Relaxed surfaces of GaAs (F-43m)

Miller indices refer to the conventional cell with roughly a = 5.7 Å. A slab's termination, or an adsorbate's site, needn't be the most stable one. Unless it was free, the lattice is the bulk crystal's, which may come from another functional.

A (511) slab (28 As and 28 Ga atoms), relaxed in r2SCAN+rVV10 with the first 26 atoms held:
56
Lattice="7.9845 0 0 -1.9961 10.3721 0 0 0 29.1517" pbc="T T F"
Ga 1.996 4.994 11.316
Ga 5.988 4.994 11.316
As 1.996 2.689 12.131
As 5.988 2.689 12.131
Ga 1.996 8.836 12.403
Ga 5.988 8.836 12.403
As 1.996 6.531 13.218
As 5.988 6.531 13.218
Ga 0 2.305 13.489
Ga 3.992 2.305 13.489
As 0 0 14.304
As 3.992 0 14.304
Ga 0 6.146 14.576
Ga 3.992 6.146 14.576
As 0 3.842 15.391
As 3.992 3.842 15.391
Ga 0 9.988 15.662
Ga 3.992 9.988 15.662
As 0 7.683 16.477
As 3.992 7.683 16.477
Ga 1.996 3.457 16.749
Ga 5.988 3.457 16.749
As 1.996 1.152 17.564
As 5.988 1.152 17.564
Ga 1.996 7.299 17.836
Ga 5.988 7.299 17.836
Ga 0.308 4.019 7.548
As 5.971 7.718 7.656
As 1.959 8.854 7.885
Ga 5.984 9.969 7.972
Ga 2.853 3.501 8.365
As 3.949 0.974 8.736
As -0.022 1.703 8.96
Ga 0.079 7.718 9.132
Ga 3.873 7.744 9.111
As 0.036 5.335 9.884
As 3.978 5.33 9.878
Ga 2.016 1.047 10.296
Ga 5.894 1.091 10.254
As -0.025 9.155 11.119
As 4.013 9.184 11.104
As 5.989 4.975 18.602
As 1.994 5.015 18.737
Ga 0.01 0.971 18.933
Ga 3.982 0.859 18.982
As 5.986 8.988 19.678
As 1.994 8.802 19.853
Ga -0.069 4.645 20.064
Ga 4.059 4.621 20.056
Ga 4.107 7.933 20.743
Ga -0.121 7.947 20.754
As 0.289 2.322 20.998
As 3.709 2.294 21.005
Ga 5.991 2.262 21.124
As -0.739 6.048 22.059
As 4.723 6.038 22.051
